Relaxed structures from a DFT study of Si in place of Al at the 180° domain wall on (10-10) in wurtzite AlN

They can include metastable forms and reference structures, such as a clean host or a free molecule. Learned potentials proposed many of the starting structures, and made any amorphous part.

The defect with the wall at one place (Al107N108Si, charge +1), relaxed in r2SCAN+rVV10:
216
Lattice="9.6921 0 0 0 9.6836 0 0.0002 1.6141 25.2301" pbc="T T T"
N 2.693 2.331 0.961
Al 4.629 2.332 0.977
N 7.539 2.331 0.96
Al 9.474 2.332 0.977
N 2.693 5.559 0.959
Al 4.628 5.559 0.975
N 7.54 5.559 0.956
Al 9.475 5.559 0.972
N 2.693 8.787 0.961
Al 4.629 8.787 0.977
N 7.539 8.787 0.96
Al 9.474 8.786 0.977
N 0.285 0.717 1.883
Al 2.187 0.717 1.877
N 5.131 0.717 1.884
Al 7.033 0.717 1.876
N 0.285 3.946 1.882
Al 2.187 3.946 1.876
N 5.131 3.946 1.883
Al 7.033 3.946 1.875
N 0.285 7.172 1.882
Al 2.187 7.173 1.876
N 5.131 7.172 1.883
Al 7.033 7.172 1.875
N 2.704 0.717 3.744
N 7.55 0.717 3.743
N 2.704 3.945 3.743
N 7.55 3.946 3.743
N 2.704 7.173 3.743
N 7.55 7.173 3.743
Al 4.609 0.717 3.755
Al 9.456 0.717 3.755
Al 4.609 3.946 3.754
Al 9.456 3.946 3.754
Al 4.609 7.173 3.754
Al 9.456 7.173 3.754
N 0.281 2.332 4.679
Al 2.187 2.332 4.671
N 5.127 2.332 4.679
Al 7.032 2.332 4.671
N 0.281 5.559 4.68
Al 2.186 5.559 4.672
N 5.127 5.559 4.68
Al 7.032 5.559 4.672
N 0.281 8.787 4.68
Al 2.186 8.787 4.672
N 5.127 8.787 4.68
Al 7.032 8.787 4.671
N 2.708 2.331 6.54
Al 4.61 2.331 6.55
N 7.554 2.331 6.539
Al 9.456 2.332 6.55
N 2.708 5.559 6.54
N 7.554 5.559 6.54
N 2.708 8.787 6.54
N 7.554 8.787 6.54
Al 4.61 5.559 6.55
Al 9.456 5.559 6.55
Al 4.61 8.787 6.55
Al 9.456 8.787 6.55
Al 2.205 0.718 7.45
Al 7.052 0.718 7.449
Al 2.205 3.945 7.45
Al 7.052 3.945 7.449
N 0.27 0.718 7.464
N 5.116 0.717 7.463
N 0.27 3.945 7.464
N 5.116 3.945 7.463
N 0.269 7.173 7.465
Al 2.205 7.173 7.451
N 5.117 7.173 7.464
Al 7.052 7.173 7.45
Al 0.369 0.718 9.394
N 2.304 0.718 9.392
Al 5.215 0.718 9.393
N 7.15 0.718 9.391
Al 0.369 3.945 9.394
N 2.304 3.945 9.392
Al 5.215 3.945 9.393
N 7.15 3.945 9.391
Al 0.368 7.173 9.396
N 2.303 7.173 9.393
Al 5.215 7.173 9.394
N 7.151 7.173 9.393
Al 2.811 2.332 10.293
N 4.713 2.331 10.314
Al 7.656 2.331 10.294
N 9.559 2.331 10.319
Al 2.81 5.559 10.295
N 4.713 5.559 10.315
Al 7.657 5.558 10.295
N 9.559 5.557 10.318
Al 2.811 8.788 10.295
N 4.713 8.788 10.315
Al 7.657 8.788 10.296
N 9.559 8.79 10.318
Al 0.391 2.331 12.174
N 2.294 2.331 12.175
Al 5.235 2.331 12.17
N 7.139 2.332 12.175
Al 0.388 5.558 12.174
N 2.292 5.558 12.176
Al 5.236 5.559 12.171
N 7.142 5.556 12.178
Al 0.388 8.789 12.174
N 2.292 8.789 12.176
Al 5.236 8.788 12.171
N 7.142 8.79 12.178
Al 2.811 3.946 13.092
N 4.718 3.945 13.111
Al 7.653 3.942 13.097
N 9.561 3.936 13.127
Al 2.811 7.173 13.094
N 4.717 7.173 13.105
Al 7.655 7.173 13.095
N 9.562 7.173 13.107
Al 2.811 10.401 13.092
N 4.718 10.402 13.111
Al 7.653 10.405 13.097
N 9.561 10.41 13.127
N 2.287 3.944 14.973
Al 5.235 3.945 14.964
N 7.149 3.934 14.979
Al 0.391 3.966 14.972
Al 0.389 7.174 14.954
N 2.295 7.173 14.971
Al 5.234 7.173 14.959
N 7.139 7.173 14.971
Al 0.391 10.381 14.973
N 2.287 10.402 14.973
Al 5.235 10.402 14.964
N 7.149 10.413 14.979
Al 2.805 2.332 15.869
N 4.699 2.332 15.909
Al 7.637 2.332 15.917
Al 2.818 5.562 15.892
N 4.722 5.558 15.899
Al 7.651 5.561 15.893
N 9.558 5.562 15.897
Al 2.817 8.785 15.893
N 4.722 8.789 15.899
Al 7.651 8.786 15.893
N 9.558 8.784 15.896
N 9.583 2.332 16.028
Al 0.389 5.565 17.734
Al 0.389 8.783 17.735
Si 0.414 2.332 17.758
N 2.193 2.332 17.76
Al 5.226 2.332 17.759
N 7.114 2.332 17.76
N 7.151 5.549 17.766
N 2.285 5.557 17.76
Al 5.236 5.558 17.758
N 2.285 8.789 17.76
Al 5.235 8.789 17.758
N 7.151 8.798 17.766
N 9.583 3.836 18.624
N 9.583 10.511 18.623
N 4.698 3.937 18.683
Al 7.638 3.927 18.681
Al 2.804 3.966 18.704
Al 2.813 7.174 18.694
N 4.72 7.173 18.684
Al 7.652 7.174 18.697
N 9.561 7.173 18.682
Al 2.803 10.382 18.703
N 4.698 10.409 18.683
Al 7.638 10.421 18.681
N 2.287 3.942 20.548
N 7.148 3.943 20.536
N 2.295 7.173 20.549
N 7.139 7.173 20.549
N 2.287 10.404 20.548
N 7.147 10.404 20.536
Al 0.39 3.926 20.571
Al 5.233 3.944 20.557
Al 0.391 7.173 20.553
Al 5.232 7.173 20.558
Al 0.391 10.421 20.572
Al 5.233 10.403 20.556
Al 2.819 2.332 21.49
N 4.721 2.332 21.48
Al 7.652 2.331 21.487
N 9.558 2.331 21.485
N 9.562 5.55 21.458
Al 2.813 5.561 21.487
N 4.717 5.556 21.477
Al 7.655 5.56 21.48
Al 2.813 8.785 21.487
N 4.718 8.791 21.477
Al 7.655 8.787 21.48
N 9.561 8.797 21.458
N 2.29 2.331 23.34
N 7.135 2.331 23.34
N 2.288 5.559 23.338
N 7.137 5.558 23.335
N 2.288 8.788 23.338
N 7.138 8.789 23.336
Al 0.388 2.331 23.369
Al 5.234 2.331 23.364
Al 0.387 5.557 23.356
Al 5.235 5.558 23.359
Al 0.386 8.79 23.356
Al 5.235 8.788 23.36
Al 2.793 3.946 24.264
N 4.727 3.946 24.262
Al 7.637 3.946 24.263
N 9.572 3.946 24.261
Al 2.791 7.173 24.261
N 4.727 7.173 24.259
Al 7.637 7.173 24.259
N 9.571 7.173 24.251
Al 2.793 10.4 24.264
N 4.727 10.401 24.262
Al 7.637 10.401 24.263
N 9.572 10.4 24.261

The defect with the wall at one place (Al107N108Si, charge +1), relaxed in r2SCAN+rVV10:
216
Lattice="9.6921 0 0 0 9.6836 0 0.0002 1.6141 25.2301" pbc="T T T"
N 2.703 2.331 0.975
Al 4.639 2.331 0.976
N 7.551 2.331 0.975
Al 9.486 2.331 0.978
N 2.704 5.559 0.973
Al 4.639 5.559 0.974
N 7.551 5.559 0.973
Al 9.485 5.559 0.975
N 2.704 8.786 0.973
Al 4.639 8.787 0.974
N 7.551 8.786 0.973
Al 9.485 8.786 0.976
N 0.296 0.714 1.9
Al 2.198 0.716 1.877
N 5.142 0.716 1.896
Al 7.044 0.716 1.876
N 0.296 3.947 1.9
Al 2.198 3.946 1.877
N 5.142 3.945 1.896
Al 7.044 3.945 1.876
N 0.295 7.173 1.9
Al 2.198 7.173 1.876
N 5.142 7.172 1.896
Al 7.043 7.173 1.875
N 2.713 0.714 3.76
Al 4.618 0.716 3.752
N 7.563 0.715 3.758
Al 9.467 0.715 3.755
N 2.713 3.948 3.76
Al 4.618 3.945 3.752
N 7.563 3.947 3.758
Al 9.467 3.946 3.755
N 2.715 7.173 3.756
Al 4.62 7.173 3.751
N 7.56 7.173 3.757
Al 9.463 7.173 3.755
N 0.293 2.331 4.689
Al 2.2 2.331 4.677
N 5.138 2.331 4.687
Al 7.044 2.331 4.675
N 0.293 5.568 4.709
Al 2.201 5.563 4.679
N 5.137 5.559 4.693
Al 7.044 5.558 4.674
N 0.293 8.777 4.709
Al 2.202 8.782 4.679
N 5.137 8.786 4.693
Al 7.044 8.787 4.674
Al 4.621 2.331 6.54
Al 9.466 2.331 6.536
Al 4.621 5.56 6.545
Al 4.62 8.785 6.545
N 2.716 2.331 6.552
N 7.56 2.331 6.552
Al 9.464 5.538 6.554
N 2.707 5.57 6.56
N 7.568 5.56 6.554
N 2.706 8.775 6.56
N 7.568 8.785 6.554
Al 9.464 8.807 6.554
N 0.297 0.72 7.478
Al 2.204 0.718 7.474
N 5.133 0.715 7.481
Al 7.037 0.72 7.474
N 0.297 3.941 7.478
Al 2.204 3.943 7.474
N 5.133 3.947 7.481
Al 7.037 3.942 7.474
Al 2.217 7.173 7.499
N 5.157 7.173 7.49
Al 7.051 7.173 7.452
N 0.272 7.173 7.609
N 2.704 0.706 9.348
Al 4.619 0.715 9.339
N 7.57 0.715 9.342
Al 9.466 0.723 9.315
Al 4.62 3.947 9.339
N 7.57 3.946 9.341
Al 9.466 3.94 9.316
N 2.704 3.955 9.348
N 2.742 7.173 9.341
Al 4.629 7.173 9.34
N 7.662 7.173 9.341
Si 9.442 7.173 9.34
N 0.272 5.669 10.205
N 0.272 8.676 10.204
N 0.294 2.33 10.263
Al 2.203 2.331 10.277
N 5.136 2.33 10.265
Al 7.042 2.331 10.275
Al 7.052 5.539 10.284
Al 2.217 5.578 10.262
N 5.157 5.566 10.264
Al 2.217 8.768 10.262
N 5.157 8.778 10.264
Al 7.051 8.808 10.285
N 2.716 2.331 12.13
Al 4.623 2.331 12.139
N 7.56 2.33 12.13
Al 9.464 2.331 12.134
N 2.707 5.562 12.116
Al 4.622 5.56 12.137
N 7.568 5.562 12.129
N 2.707 8.784 12.116
Al 4.622 8.785 12.137
N 7.569 8.783 12.128
Al 9.465 5.578 12.153
Al 9.465 8.767 12.152
N 0.293 3.954 13.039
N 0.293 10.391 13.039
Al 2.2 3.944 13.06
N 5.137 3.948 13.058
Al 7.041 3.943 13.067
N 0.297 7.173 13.066
Al 2.203 7.173 13.068
N 5.134 7.172 13.06
Al 7.036 7.172 13.071
Al 2.2 10.401 13.06
N 5.137 10.396 13.058
Al 7.041 10.402 13.068
N 2.717 3.946 14.916
Al 4.62 3.946 14.94
N 7.567 3.945 14.919
Al 9.468 3.947 14.936
N 2.719 7.173 14.92
Al 4.621 7.172 14.945
N 7.565 7.173 14.921
Al 9.466 7.173 14.95
N 2.717 10.399 14.916
Al 4.62 10.399 14.94
N 7.567 10.399 14.919
Al 9.468 10.398 14.936
N 0.283 2.331 15.832
Al 2.218 2.331 15.839
N 5.127 2.331 15.84
Al 7.063 2.331 15.842
N 0.282 5.558 15.841
Al 2.217 5.558 15.844
N 5.127 5.558 15.843
Al 7.062 5.558 15.845
N 0.282 8.787 15.841
Al 2.217 8.787 15.844
N 5.127 8.787 15.843
Al 7.062 8.787 15.845
Al 0.379 2.331 17.783
N 2.314 2.331 17.767
Al 5.226 2.331 17.786
N 7.162 2.331 17.769
Al 0.38 5.558 17.787
N 2.315 5.559 17.77
Al 5.225 5.558 17.788
N 7.161 5.559 17.771
Al 0.38 8.787 17.787
N 2.315 8.787 17.77
Al 5.225 8.787 17.788
N 7.161 8.787 17.771
Al 2.821 3.944 18.686
N 4.723 3.944 18.694
Al 7.667 3.945 18.687
N 9.569 3.944 18.693
Al 2.821 7.173 18.687
N 4.723 7.173 18.695
Al 7.667 7.173 18.688
N 9.569 7.173 18.694
Al 2.821 10.401 18.686
N 4.723 10.401 18.694
Al 7.667 10.401 18.687
N 9.569 10.402 18.693
Al 0.399 3.944 20.565
N 2.304 3.945 20.554
Al 5.244 3.945 20.566
N 7.15 3.945 20.554
Al 0.399 7.173 20.566
N 2.304 7.173 20.554
Al 5.245 7.173 20.566
N 7.15 7.173 20.555
Al 0.399 10.401 20.565
N 2.304 10.401 20.553
Al 5.244 10.401 20.566
N 7.15 10.401 20.554
Al 2.822 2.331 21.483
N 4.727 2.331 21.491
Al 7.668 2.331 21.483
N 9.573 2.331 21.491
Al 2.822 5.558 21.483
N 4.727 5.559 21.491
Al 7.668 5.558 21.483
N 9.573 5.558 21.491
Al 2.821 8.787 21.482
N 4.727 8.787 21.491
Al 7.668 8.787 21.483
N 9.573 8.787 21.49
Al 0.398 2.331 23.362
N 2.3 2.331 23.351
Al 5.244 2.331 23.361
N 7.146 2.331 23.351
Al 0.398 5.559 23.362
N 2.3 5.559 23.351
Al 5.244 5.558 23.361
N 7.147 5.558 23.351
Al 0.398 8.787 23.361
N 2.3 8.787 23.35
Al 5.244 8.787 23.361
N 7.146 8.787 23.351
Al 2.802 3.945 24.262
N 4.737 3.945 24.275
Al 7.649 3.945 24.263
N 9.585 3.945 24.277
Al 2.802 7.173 24.261
N 4.738 7.173 24.274
Al 7.649 7.173 24.261
N 9.584 7.173 24.275
Al 2.803 10.401 24.261
N 4.738 10.401 24.274
Al 7.649 10.4 24.261
N 9.584 10.4 24.275

The defect with the wall at one place (Al107N108Si, charge +1), relaxed in r2SCAN+rVV10:
216
Lattice="9.6921 0 0 0 9.6836 0 0.0002 1.6141 25.2301" pbc="T T T"
N 2.692 2.332 0.966
Al 4.628 2.332 0.973
N 7.539 2.332 0.966
Al 9.474 2.332 0.974
N 2.692 5.559 0.966
Al 4.628 5.559 0.973
N 7.539 5.559 0.966
Al 9.474 5.559 0.973
N 2.692 8.787 0.966
Al 4.628 8.788 0.973
N 7.538 8.787 0.966
Al 9.474 8.787 0.973
N 0.284 0.718 1.89
Al 2.186 0.718 1.873
N 5.13 0.718 1.89
Al 7.032 0.718 1.873
N 0.284 3.946 1.892
Al 2.186 3.946 1.874
N 5.13 3.946 1.891
Al 7.032 3.946 1.874
N 0.284 7.174 1.89
Al 2.186 7.174 1.873
N 5.13 7.174 1.89
Al 7.032 7.173 1.873
N 7.549 0.718 3.749
N 7.549 7.174 3.749
N 2.703 0.717 3.75
Al 4.608 0.718 3.751
Al 9.454 0.717 3.752
N 2.703 3.946 3.752
Al 4.608 3.946 3.753
N 7.55 3.946 3.751
Al 9.455 3.946 3.754
N 2.703 7.174 3.75
Al 4.608 7.173 3.751
Al 9.454 7.174 3.752
N 0.28 2.329 4.69
Al 2.186 2.331 4.67
N 5.126 2.331 4.687
Al 7.031 2.331 4.669
N 0.28 5.562 4.69
Al 2.185 5.561 4.67
N 5.126 5.56 4.687
Al 7.031 5.56 4.669
N 0.281 8.787 4.689
Al 2.187 8.787 4.669
N 5.125 8.787 4.687
Al 7.03 8.787 4.667
N 2.705 2.328 6.548
Al 4.609 2.33 6.549
N 7.553 2.33 6.547
N 2.705 5.563 6.548
Al 4.609 5.561 6.549
N 7.553 5.561 6.547
N 2.706 8.787 6.549
Al 4.61 8.787 6.549
N 7.553 8.787 6.542
Al 9.452 8.787 6.547
Al 9.453 2.331 6.551
Al 9.453 5.56 6.551
Al 2.201 0.716 7.45
Al 7.054 0.715 7.447
Al 2.208 3.946 7.447
Al 7.048 3.946 7.447
Al 2.201 7.175 7.45
Al 7.054 7.176 7.447
N 0.262 0.71 7.485
N 5.119 0.717 7.472
N 0.271 3.946 7.466
N 5.113 3.946 7.465
N 0.262 7.181 7.485
N 5.119 7.175 7.472
Al 0.369 0.736 9.405
N 2.293 0.717 9.401
Al 5.22 0.717 9.394
N 7.165 0.706 9.399
Al 0.37 3.946 9.385
N 2.304 3.946 9.396
Al 5.214 3.946 9.389
N 7.148 3.946 9.394
Al 0.369 7.156 9.405
N 2.293 7.175 9.401
Al 5.22 7.175 9.393
N 7.165 7.186 9.399
Al 2.817 2.334 10.296
N 4.718 2.329 10.311
Al 7.652 2.333 10.295
N 9.554 2.336 10.31
Al 2.817 5.558 10.295
N 4.718 5.563 10.311
Al 7.652 5.558 10.294
N 9.554 5.556 10.31
Al 2.805 8.787 10.272
N 4.696 8.787 10.32
Al 7.639 8.788 10.321
N 9.58 8.787 10.442
Al 0.39 2.337 12.148
Al 0.391 5.554 12.148
N 2.284 2.33 12.17
Al 5.237 2.33 12.171
N 7.151 2.321 12.174
N 2.284 5.561 12.17
Al 5.237 5.562 12.171
N 7.151 5.571 12.174
Si 0.416 8.787 12.172
N 2.193 8.787 12.17
Al 5.227 8.787 12.172
N 7.113 8.788 12.168
N 9.583 7.284 13.033
N 9.583 10.291 13.032
Al 2.812 3.945 13.102
N 4.719 3.946 13.092
Al 7.65 3.946 13.104
N 9.56 3.946 13.091
Al 2.802 7.152 13.112
N 4.697 7.182 13.092
Al 7.637 7.193 13.089
Al 2.802 10.422 13.112
N 4.698 10.393 13.092
Al 7.636 10.382 13.089
N 7.148 7.177 14.944
N 7.148 10.399 14.944
Al 0.391 3.946 14.961
N 2.295 3.946 14.957
Al 5.233 3.946 14.965
N 7.139 3.946 14.958
Al 0.391 7.193 14.979
N 2.286 7.177 14.956
Al 5.234 7.175 14.964
Al 0.391 10.382 14.979
N 2.286 10.398 14.956
Al 5.234 10.4 14.964
Al 2.811 2.333 15.899
N 4.717 2.328 15.885
Al 7.652 2.332 15.892
N 9.561 2.322 15.866
Al 2.811 5.558 15.899
N 4.717 5.564 15.885
Al 7.652 5.559 15.892
N 9.561 5.569 15.866
Al 2.817 8.788 15.902
N 4.721 8.788 15.887
Al 7.65 8.787 15.9
N 9.557 8.788 15.893
N 2.291 2.331 17.749
N 7.141 2.33 17.747
N 2.291 5.561 17.749
N 7.141 5.561 17.747
Al 0.385 2.329 17.757
Al 5.234 2.331 17.761
Al 0.385 5.562 17.757
Al 5.234 5.561 17.761
Al 0.388 8.788 17.77
N 2.293 8.787 17.751
Al 5.233 8.788 17.765
N 7.139 8.787 17.75
Al 2.809 3.946 18.69
N 4.716 3.946 18.682
Al 7.655 3.946 18.688
N 9.561 3.946 18.674
Al 2.81 7.173 18.693
N 4.716 7.173 18.685
Al 7.655 7.173 18.692
N 9.561 7.173 18.683
Al 2.81 10.402 18.693
N 4.716 10.402 18.685
Al 7.655 10.402 18.692
N 9.561 10.402 18.683
N 2.292 3.946 20.546
N 7.139 3.946 20.545
N 2.292 7.174 20.548
N 7.138 7.174 20.548
N 2.292 10.402 20.548
N 7.138 10.402 20.548
Al 0.385 3.946 20.555
Al 5.232 3.946 20.557
Al 0.385 7.173 20.559
Al 5.231 7.173 20.559
Al 0.385 10.402 20.559
Al 5.231 10.402 20.559
Al 2.811 2.332 21.482
N 4.715 2.333 21.483
Al 7.657 2.332 21.482
N 9.561 2.333 21.482
Al 2.811 5.559 21.482
N 4.715 5.559 21.483
Al 7.657 5.559 21.481
N 9.561 5.559 21.482
Al 2.811 8.787 21.483
N 4.715 8.788 21.483
Al 7.657 8.788 21.483
N 9.562 8.788 21.483
N 2.288 2.332 23.344
N 7.135 2.332 23.343
N 2.288 5.559 23.344
N 7.135 5.559 23.343
N 2.289 8.787 23.344
N 7.135 8.787 23.344
Al 0.386 2.332 23.358
Al 5.233 2.332 23.358
Al 0.386 5.559 23.358
Al 5.233 5.559 23.358
Al 0.387 8.788 23.358
Al 5.232 8.787 23.359
Al 2.791 3.946 24.26
N 4.726 3.946 24.268
Al 7.637 3.946 24.259
N 9.572 3.946 24.268
Al 2.791 7.173 24.259
N 4.726 7.173 24.268
Al 7.637 7.173 24.259
N 9.572 7.173 24.267
Al 2.791 10.402 24.259
N 4.726 10.402 24.267
Al 7.637 10.402 24.259
N 9.572 10.402 24.267

The defect with the wall at one place (Al107N108Si, charge +1), relaxed in r2SCAN+rVV10:
216
Lattice="9.6921 0 0 0 9.6836 0 0.0002 1.6141 25.2301" pbc="T T T"
N 2.692 2.332 0.967
Al 4.628 2.332 0.973
N 7.538 2.332 0.966
Al 9.473 2.332 0.974
N 2.692 5.559 0.967
Al 4.627 5.559 0.973
N 7.538 5.559 0.966
Al 9.474 5.559 0.974
N 2.692 8.787 0.966
Al 4.628 8.787 0.972
N 7.538 8.787 0.966
Al 9.473 8.787 0.973
N 0.283 0.717 1.891
Al 2.186 0.718 1.874
N 5.13 0.718 1.889
Al 7.032 0.718 1.873
N 0.283 3.946 1.893
Al 2.185 3.946 1.875
N 5.13 3.946 1.89
Al 7.032 3.946 1.875
N 0.283 7.174 1.891
Al 2.186 7.173 1.874
N 5.13 7.173 1.889
Al 7.032 7.173 1.873
Al 4.607 0.718 3.749
N 7.548 0.717 3.75
Al 4.607 7.173 3.749
N 7.548 7.174 3.75
N 2.702 0.717 3.75
Al 9.453 0.717 3.751
N 2.701 3.946 3.752
Al 4.607 3.946 3.75
N 7.549 3.946 3.752
Al 9.453 3.945 3.754
N 2.702 7.174 3.75
Al 9.453 7.174 3.751
N 0.279 2.329 4.691
Al 2.186 2.33 4.673
N 5.125 2.331 4.685
Al 7.032 2.331 4.673
N 0.279 5.562 4.691
Al 2.186 5.561 4.673
N 5.125 5.56 4.685
Al 7.032 5.56 4.673
N 0.279 8.787 4.691
Al 2.186 8.787 4.673
N 5.124 8.787 4.685
Al 7.031 8.787 4.671
Al 4.608 2.332 6.541
N 7.549 2.329 6.55
Al 9.455 2.329 6.547
Al 4.608 5.559 6.541
N 7.549 5.562 6.55
Al 9.455 5.562 6.547
N 2.701 8.787 6.55
Al 4.608 8.787 6.541
N 7.546 8.787 6.548
Al 9.451 8.787 6.546
N 2.699 2.329 6.551
N 2.699 5.562 6.551
N 0.277 0.707 7.505
Al 2.182 0.716 7.465
N 5.123 0.718 7.483
Al 7.027 0.716 7.463
N 0.28 3.945 7.482
Al 2.184 3.946 7.465
N 5.123 3.946 7.479
Al 7.027 3.946 7.463
N 0.277 7.184 7.505
Al 2.182 7.175 7.465
N 5.123 7.173 7.483
Al 7.027 7.175 7.464
N 2.697 0.715 9.347
Al 4.604 0.723 9.338
N 7.552 0.709 9.345
N 2.708 3.946 9.341
Al 4.611 3.946 9.34
N 7.551 3.945 9.339
Al 9.45 3.946 9.335
N 2.697 7.177 9.347
Al 4.604 7.168 9.338
N 7.552 7.182 9.345
Al 9.446 0.732 9.359
Al 9.446 7.16 9.36
Al 2.207 2.337 10.245
Al 7.048 2.331 10.243
Al 2.207 5.555 10.245
Al 7.048 5.56 10.242
Al 2.237 8.787 10.243
Al 7.021 8.787 10.241
N 0.269 2.334 10.256
N 5.115 2.33 10.26
N 0.268 5.556 10.256
N 5.115 5.561 10.26
N 5.081 8.787 10.262
N 0.267 8.787 10.384
Al 0.365 2.334 12.168
N 2.29 2.329 12.189
Al 5.219 2.33 12.187
N 7.166 2.321 12.184
Al 0.364 5.557 12.168
N 2.29 5.562 12.189
Al 5.22 5.561 12.187
N 7.166 5.57 12.184
Si 0.43 8.787 12.186
N 2.219 8.787 12.219
Al 5.216 8.787 12.19
N 7.123 8.787 12.169
N 9.582 7.287 13.029
N 9.583 10.288 13.029
Al 2.811 3.945 13.098
N 4.716 3.946 13.095
Al 7.652 3.946 13.097
N 9.556 3.945 13.096
Al 2.81 7.147 13.118
N 4.699 7.18 13.095
Al 7.643 7.198 13.074
Al 2.81 10.426 13.118
N 4.699 10.395 13.095
Al 7.643 10.377 13.074
N 7.153 7.177 14.939
N 7.153 10.398 14.939
Al 0.395 3.946 14.965
N 2.297 3.946 14.959
Al 5.236 3.946 14.969
N 7.139 3.946 14.956
Al 0.394 7.193 14.984
N 2.288 7.175 14.962
Al 5.242 7.175 14.968
Al 0.394 10.382 14.984
N 2.288 10.4 14.962
Al 5.242 10.4 14.968
Al 2.813 2.334 15.901
N 4.72 2.328 15.886
Al 7.654 2.332 15.889
N 9.563 2.322 15.867
Al 2.813 5.557 15.901
N 4.72 5.564 15.886
Al 7.654 5.559 15.889
N 9.563 5.569 15.867
Al 2.819 8.787 15.904
N 4.724 8.787 15.887
Al 7.653 8.787 15.897
N 9.56 8.787 15.894
N 7.143 2.33 17.745
N 7.143 5.561 17.745
N 7.141 8.787 17.749
Al 0.387 2.329 17.758
N 2.293 2.331 17.751
Al 5.236 2.331 17.762
Al 0.387 5.562 17.758
N 2.293 5.56 17.751
Al 5.236 5.561 17.762
Al 0.39 8.787 17.772
N 2.296 8.787 17.753
Al 5.235 8.787 17.767
Al 2.811 3.946 18.692
N 4.718 3.946 18.682
Al 7.656 3.946 18.687
N 9.563 3.946 18.675
Al 2.812 7.172 18.694
N 4.718 7.173 18.685
Al 7.657 7.173 18.691
N 9.563 7.173 18.684
Al 2.812 10.402 18.694
N 4.718 10.402 18.685
Al 7.657 10.402 18.691
N 9.563 10.402 18.684
N 2.293 3.946 20.547
N 7.14 3.946 20.545
N 2.293 7.173 20.549
N 7.14 7.173 20.548
N 2.293 10.402 20.549
N 7.14 10.401 20.548
Al 0.386 3.946 20.555
Al 5.233 3.946 20.557
Al 0.387 7.173 20.559
Al 5.233 7.173 20.559
Al 0.387 10.402 20.559
Al 5.233 10.402 20.56
Al 2.812 2.332 21.483
N 4.717 2.332 21.483
Al 7.658 2.332 21.482
N 9.562 2.333 21.482
Al 2.812 5.559 21.483
N 4.717 5.559 21.483
Al 7.658 5.559 21.481
N 9.562 5.559 21.482
Al 2.812 8.787 21.483
N 4.717 8.787 21.484
Al 7.658 8.787 21.483
N 9.562 8.787 21.483
N 2.289 2.332 23.344
N 7.135 2.332 23.343
N 2.289 5.559 23.344
N 7.135 5.559 23.344
N 2.289 8.787 23.345
N 7.135 8.787 23.344
Al 0.387 2.332 23.358
Al 5.233 2.332 23.358
Al 0.387 5.559 23.358
Al 5.233 5.559 23.358
Al 0.387 8.787 23.359
Al 5.233 8.787 23.359
Al 2.791 3.946 24.26
N 4.726 3.946 24.268
Al 7.638 3.946 24.26
N 9.573 3.946 24.268
Al 2.791 7.173 24.26
N 4.726 7.173 24.268
Al 7.638 7.173 24.26
N 9.573 7.173 24.268
Al 2.791 10.402 24.259
N 4.726 10.402 24.267
Al 7.637 10.402 24.259
N 9.572 10.402 24.267
